Relaxed structures: Fm-3m Cu(111) on I4/mmm PbF4(001)

10 cells of Cu(111) on 3 of PbF4(001), with [1-21] along [100]; the film is strained by +1.8% and −2.1% in the plane and +0.2% along its normal. The learned potential PET-MAD placed the film on the substrate, for up to three pairs of terminations. DFT then relaxed up to 6 Å on each side of the interface, with the rest of the substrate held and the rest of the film rigid, and the same atoms of each slab alone.

The interface (Cu60F60Pb15), relaxed in r2SCAN+rVV10:
135
Lattice="4.2807 0 0 0 12.842 0 0 0 44.8" pbc="T T F"
F 4.27 0.003 6.79
F 4.27 4.284 6.79
F 4.27 8.565 6.79
Pb 4.277 0.001 8.746
F 4.274 2.141 8.705
F 2.136 4.276 8.705
Pb 4.277 4.282 8.746
F 4.274 6.422 8.705
F 2.136 8.557 8.705
Pb 4.277 8.563 8.746
F 4.274 10.702 8.705
F 2.136 12.838 8.705
F 0.001 0.005 10.716
F 0.001 4.285 10.716
F 0.001 8.566 10.716
F 2.142 2.143 10.768
F 2.142 6.423 10.768
F 2.142 10.704 10.768
F 2.14 0 12.741
F 0 2.14 12.741
Pb 2.14 2.14 12.741
F 2.14 4.281 12.741
F 0 6.421 12.741
Pb 2.14 6.421 12.741
F 2.14 8.561 12.741
F 0 10.702 12.741
Pb 2.14 10.702 12.741
F 0 0 14.605
F 0 4.281 14.605
F 0 8.561 14.605
F 2.14 2.14 14.722
F 2.14 6.421 14.722
F 2.14 10.702 14.722
Pb 0 0 16.586
F 2.14 0 16.586
F 0 2.14 16.586
Pb 0 4.281 16.586
F 2.14 4.281 16.586
F 0 6.421 16.586
Pb 0 8.561 16.586
F 2.14 8.561 16.586
F 0 10.702 16.586
F 2.14 2.14 18.451
F 2.14 6.421 18.451
F 2.14 10.702 18.451
F 0 0 18.567
F 0 4.281 18.567
F 0 8.561 18.567
F 2.14 0 20.432
F 0 2.14 20.432
Pb 2.14 2.14 20.432
F 2.14 4.281 20.432
F 0 6.421 20.432
Pb 2.14 6.421 20.432
F 2.14 8.561 20.432
F 0 10.702 20.432
Pb 2.14 10.702 20.432
F 0.031 0.013 22.094
F 2.112 2.208 22.523
F 2.02 6.39 22.516
F 2.112 10.628 22.517
F 4.135 4.393 22.981
F 4.097 8.416 23.125
Pb 1.838 4.107 23.933
Pb 1.864 8.778 24.029
Pb 0.228 0.028 24.077
F 2.359 0 24.433
F 0.204 2.044 24.435
F 0.2 10.86 24.451
F 0.342 4.382 26.227
F 2.317 6.653 26.174
F 0.244 0.048 26.254
F 0.12 8.53 26.338
F 2.253 10.291 26.331
F 2.276 2.184 26.413
Cu 3.561 7.247 27.725
Cu 1.442 0.869 27.83
Cu 1.419 3.475 27.787
Cu 3.554 4.731 27.838
Cu 1.417 5.989 27.79
Cu 1.454 8.574 27.828
Cu 3.599 9.897 27.777
Cu 3.6 2.165 27.878
Cu 1.419 11.186 27.866
Cu 3.547 12.421 27.934
Cu 0.765 4.735 29.824
Cu 2.897 6.022 29.811
Cu 0.741 7.29 29.809
Cu 2.895 8.566 29.817
Cu 0.749 9.851 29.843
Cu 2.896 0.882 29.887
Cu 0.754 2.17 29.852
Cu 2.885 3.46 29.854
Cu 2.914 11.121 29.865
Cu 0.786 12.434 29.862
Cu 0.141 0.873 31.909
Cu 2.275 2.165 31.915
Cu 0.133 3.451 31.9
Cu 2.27 4.736 31.897
Cu 0.126 6.011 31.885
Cu 2.265 7.291 31.888
Cu 0.128 8.57 31.9
Cu 2.271 9.852 31.9
Cu 0.14 11.143 31.905
Cu 2.281 12.423 31.913
Cu 1.615 0.872 33.961
Cu 3.755 2.156 33.961
Cu 1.615 3.44 33.961
Cu 3.755 4.725 33.961
Cu 1.615 6.009 33.961
Cu 3.755 7.293 33.961
Cu 1.615 8.577 33.961
Cu 3.755 9.861 33.961
Cu 1.615 11.146 33.961
Cu 3.755 12.43 33.961
Cu 3.067 0.867 35.994
Cu 0.927 2.151 35.994
Cu 3.067 3.436 35.994
Cu 0.927 4.72 35.994
Cu 3.067 6.004 35.994
Cu 0.927 7.288 35.994
Cu 3.067 8.572 35.994
Cu 0.927 9.857 35.994
Cu 3.067 11.141 35.994
Cu 0.927 12.425 35.994
Cu 0.244 0.867 38.021
Cu 2.384 2.152 38.021
Cu 0.244 3.436 38.021
Cu 2.384 4.72 38.021
Cu 0.244 6.004 38.021
Cu 2.384 7.288 38.021
Cu 0.244 8.573 38.021
Cu 2.384 9.857 38.021
Cu 0.244 11.141 38.021
Cu 2.384 12.425 38.021

The strained slab of Fm-3m Cu(111) alone (Cu60), relaxed in r2SCAN+rVV10:
60
Lattice="4.2807 0 0 0 12.842 0 0 0 24" pbc="T T F"
Cu 1.413 0.86 6.884
Cu 3.553 2.144 6.884
Cu 1.413 3.428 6.884
Cu 3.553 4.713 6.884
Cu 1.413 5.997 6.884
Cu 3.553 7.281 6.883
Cu 1.413 8.565 6.884
Cu 3.553 9.849 6.884
Cu 1.413 11.134 6.884
Cu 3.553 12.418 6.884
Cu 2.895 0.86 8.919
Cu 0.754 2.144 8.919
Cu 2.895 3.428 8.919
Cu 0.754 4.712 8.919
Cu 2.895 5.997 8.919
Cu 0.754 7.281 8.919
Cu 2.895 8.565 8.919
Cu 0.755 9.849 8.919
Cu 2.895 11.133 8.919
Cu 0.755 12.417 8.919
Cu 0.112 0.86 10.964
Cu 2.252 2.144 10.964
Cu 0.112 3.428 10.965
Cu 2.252 4.712 10.964
Cu 0.112 5.997 10.964
Cu 2.252 7.281 10.964
Cu 0.112 8.565 10.965
Cu 2.252 9.849 10.964
Cu 0.112 11.133 10.964
Cu 2.252 12.417 10.964
Cu 1.578 0.86 13.02
Cu 3.719 2.144 13.02
Cu 1.578 3.428 13.02
Cu 3.719 4.712 13.02
Cu 1.578 5.997 13.02
Cu 3.719 7.281 13.02
Cu 1.578 8.565 13.02
Cu 3.719 9.849 13.02
Cu 1.578 11.133 13.02
Cu 3.719 12.418 13.02
Cu 3.03 0.855 15.053
Cu 0.89 2.139 15.053
Cu 3.03 3.423 15.053
Cu 0.89 4.707 15.053
Cu 3.03 5.992 15.053
Cu 0.89 7.276 15.053
Cu 3.03 8.56 15.053
Cu 0.89 9.844 15.053
Cu 3.03 11.129 15.053
Cu 0.89 12.413 15.053
Cu 0.207 0.855 17.08
Cu 2.347 2.139 17.08
Cu 0.207 3.424 17.08
Cu 2.347 4.708 17.08
Cu 0.207 5.992 17.08
Cu 2.347 7.276 17.08
Cu 0.207 8.56 17.08
Cu 2.347 9.845 17.08
Cu 0.207 11.129 17.08
Cu 2.347 12.413 17.08
